Relaxed structures: Pm-3m CsPbCl3(100) on F-43m InP(100)

1 cell of CsPbCl3(100) on 2 of InP(100), with [001] along [001]; the film is strained by +4.6% and +4.6% in the plane and −1.5% along its normal. The learned potential PET-MAD placed the film on the substrate, for up to three pairs of terminations. DFT then relaxed up to 6 Å on each side of the interface, with the rest of the substrate held and the rest of the film rigid, and the same atoms of each slab alone.

The interface (12 Cl, 4 Cs, 16 In, 16 P and 4 Pb atoms), relaxed in r2SCAN+rVV10:
52
Lattice="4.162 4.162 0 -4.162 4.162 0 0 0 56" pbc="T T F"
In -0.001 0.005 6.581
P 0.001 2.387 6.788
P 0.001 5.946 6.786
In -2.08 6.242 8.341
In 2.078 6.242 8.342
P -2.088 4.161 9.829
P 2.088 4.16 9.83
In 0 0 11.293
In 0 4.162 11.293
P 0 2.081 12.764
P 0 6.243 12.764
In -2.081 2.081 14.236
In 2.081 2.081 14.236
P -2.081 4.162 15.707
P 2.081 4.162 15.707
In 0 0 17.179
In 0 4.162 17.179
P 0 2.081 18.65
P 0 6.243 18.65
In -2.081 2.081 20.122
In 2.081 2.081 20.122
P -2.081 4.162 21.593
P 2.081 4.162 21.593
In 0 0 23.065
In 0 4.162 23.065
P 0.003 2.088 24.533
P 0.013 6.236 24.535
In 2.09 2.151 25.997
In 2.093 6.171 26.017
P -2.236 4.17 27.346
P 2.27 4.149 27.637
In -0.062 4.155 28.518
Pb -3.859 4.132 29.657
Cl -0.709 2.501 30.34
Cl -0.596 5.736 30.434
Cl -3.426 4.227 32.68
Cs 1.135 3.855 33.122
Cl -1.087 1.917 35.435
Pb -3.168 3.998 35.435
Cl -1.087 6.079 35.435
Cl -3.168 3.998 38.205
Cs 0.994 3.998 38.205
Cl -1.087 1.917 40.976
Pb -3.168 3.998 40.976
Cl -1.087 6.079 40.976
Cl -3.168 3.998 43.746
Cs 0.994 3.998 43.746
Cl -1.096 1.915 46.563
Cl -1.095 6.085 46.565
Pb -3.184 4.007 46.677
Cs 0.999 4.004 48.777
Cl -3.201 3.997 49.399

The strained slab of Pm-3m CsPbCl3(100) alone (12 Cl, 4 Cs and 4 Pb atoms), relaxed in r2SCAN+rVV10:
20
Lattice="4.162 4.162 0 -4.162 4.162 0 0 0 33.6" pbc="T T F"
Pb -3.327 3.99 7.121
Cl -1.008 1.747 7.508
Cl -1.001 6.231 7.512
Cl -2.857 3.997 9.713
Cs 0.912 3.99 9.714
Cl -1.072 1.915 12.541
Pb -3.153 3.996 12.541
Cl -1.072 6.077 12.541
Cl -3.153 3.996 15.312
Cs 1.009 3.996 15.312
Cl -1.072 1.915 18.082
Pb -3.153 3.996 18.082
Cl -1.072 6.077 18.082
Cl -3.153 3.996 20.853
Cs 1.009 3.996 20.853
Cl -1.081 1.913 23.669
Cl -1.08 6.083 23.672
Pb -3.168 4.005 23.783
Cs 1.014 4.002 25.883
Cl -3.186 3.995 26.505

The interface (12 Cl, 4 Cs, 16 In, 16 P and 4 Pb atoms), relaxed in r2SCAN+rVV10:
52
Lattice="4.162 4.162 0 -4.162 4.162 0 0 0 60.48" pbc="T T F"
P 0.004 6.188 7.932
In -1.606 6.25 9.754
In 1.603 6.253 9.765
P -2.086 4.17 11.166
P 2.081 4.167 11.163
In -0.003 0.025 12.661
In -0.002 4.137 12.657
P 0 2.081 14.126
P 0 6.243 14.126
In -2.081 2.081 15.597
In 2.081 2.081 15.597
P -2.081 4.162 17.069
P 2.081 4.162 17.069
In 0 0 18.54
In 0 4.162 18.54
P 0 2.081 20.012
P 0 6.243 20.012
In -2.081 2.081 21.483
In 2.081 2.081 21.483
P -2.081 4.162 22.955
P 2.081 4.162 22.955
In 0 0 24.426
In 0 4.162 24.426
P 0 2.081 25.898
P 0 6.243 25.898
In 2.097 2.111 27.369
In 2.064 6.224 27.37
P -2.037 4.167 28.805
P 2.097 4.168 28.879
In 0.087 0.25 30.276
In -0.006 3.908 30.324
Cl -0.058 6.29 31.477
P -0.336 2.034 31.976
Pb 1.694 2.741 33.607
Cl -1.12 4.647 34.189
Cl 0.206 1.775 35.741
Cs 1.01 6.664 36.033
Pb 0.698 2.228 38.525
Cl -1.383 4.309 38.525
Cl 2.779 4.309 38.525
Cl 0.698 2.228 41.296
Cs 0.698 6.39 41.296
Pb 0.698 2.228 44.066
Cl -1.383 4.309 44.066
Cl 2.779 4.309 44.066
Cl 0.698 2.228 46.837
Cs 0.698 6.39 46.837
Cl -1.392 4.307 49.653
Cl 2.771 4.315 49.656
Pb 0.682 2.237 49.767
Cs 0.703 6.396 51.867
Cl 0.665 2.227 52.489

The interface (12 Cl, 4 Cs, 16 In, 16 P and 4 Pb atoms), relaxed in r2SCAN+rVV10:
52
Lattice="4.162 4.162 0 -4.162 4.162 0 0 0 57.6" pbc="T T F"
In -0.001 0.005 7.261
P 0.001 2.387 7.469
P 0.001 5.946 7.466
In -2.08 6.242 9.021
In 2.078 6.242 9.022
P -2.088 4.161 10.509
P 2.088 4.16 10.51
In 0 0 11.973
In 0 4.162 11.973
P 0 2.081 13.445
P 0 6.243 13.445
In -2.081 2.081 14.916
In 2.081 2.081 14.916
P -2.081 4.162 16.388
P 2.081 4.162 16.388
In 0 0 17.859
In 0 4.162 17.859
P 0 2.081 19.331
P 0 6.243 19.331
In -2.081 2.081 20.802
In 2.081 2.081 20.802
P -2.081 4.162 22.274
P 2.081 4.162 22.274
In 0 0 23.745
In 0 4.162 23.745
P -0.001 2.089 25.217
P -0.003 6.236 25.213
In -2.073 6.226 26.698
In 2.069 6.232 26.695
P -2.366 4.164 28.25
P 2.365 4.169 28.234
In 0.001 3.981 28.679
Cl 0.048 2.636 30.992
Cs -0.08 7.417 31.345
Pb -0.042 3.026 33.77
Cl -2.094 5.089 33.866
Cl 2.023 5.119 33.854
Cl -0.015 2.954 36.561
Cs -0.015 7.116 36.561
Pb -0.015 2.954 39.332
Cl -2.096 5.035 39.332
Cl 2.066 5.035 39.332
Cl -0.015 2.954 42.102
Cs -0.015 7.116 42.102
Pb -0.015 2.954 44.873
Cl -2.096 5.035 44.873
Cl 2.066 5.035 44.873
Cl 0.287 2.98 47.713
Cs -0.098 7.08 47.691
Cl -2.049 4.87 49.904
Cl 2.127 5.188 49.901
Pb -0.215 2.951 50.31

The strained slab of Pm-3m CsPbCl3(100) alone (12 Cl, 4 Cs and 4 Pb atoms), relaxed in r2SCAN+rVV10:
20
Lattice="4.162 4.162 0 -4.162 4.162 0 0 0 33.6" pbc="T T F"
Cl 0.235 2.676 7.152
Cs -0.238 7.401 7.815
Pb -0.057 3.021 9.852
Cl 1.926 5.214 9.931
Cl -2.159 5.141 10.023
Cl -0.016 2.949 12.729
Cs -0.016 7.111 12.729
Pb -0.016 2.949 15.5
Cl -2.097 5.03 15.5
Cl 2.065 5.03 15.5
Cl -0.016 2.949 18.271
Cs -0.016 7.111 18.271
Pb -0.016 2.949 21.041
Cl -2.097 5.03 21.041
Cl 2.065 5.03 21.041
Cl 0.287 2.974 23.882
Cs -0.098 7.075 23.859
Cl -2.049 4.865 26.072
Cl 2.126 5.182 26.069
Pb -0.216 2.945 26.479
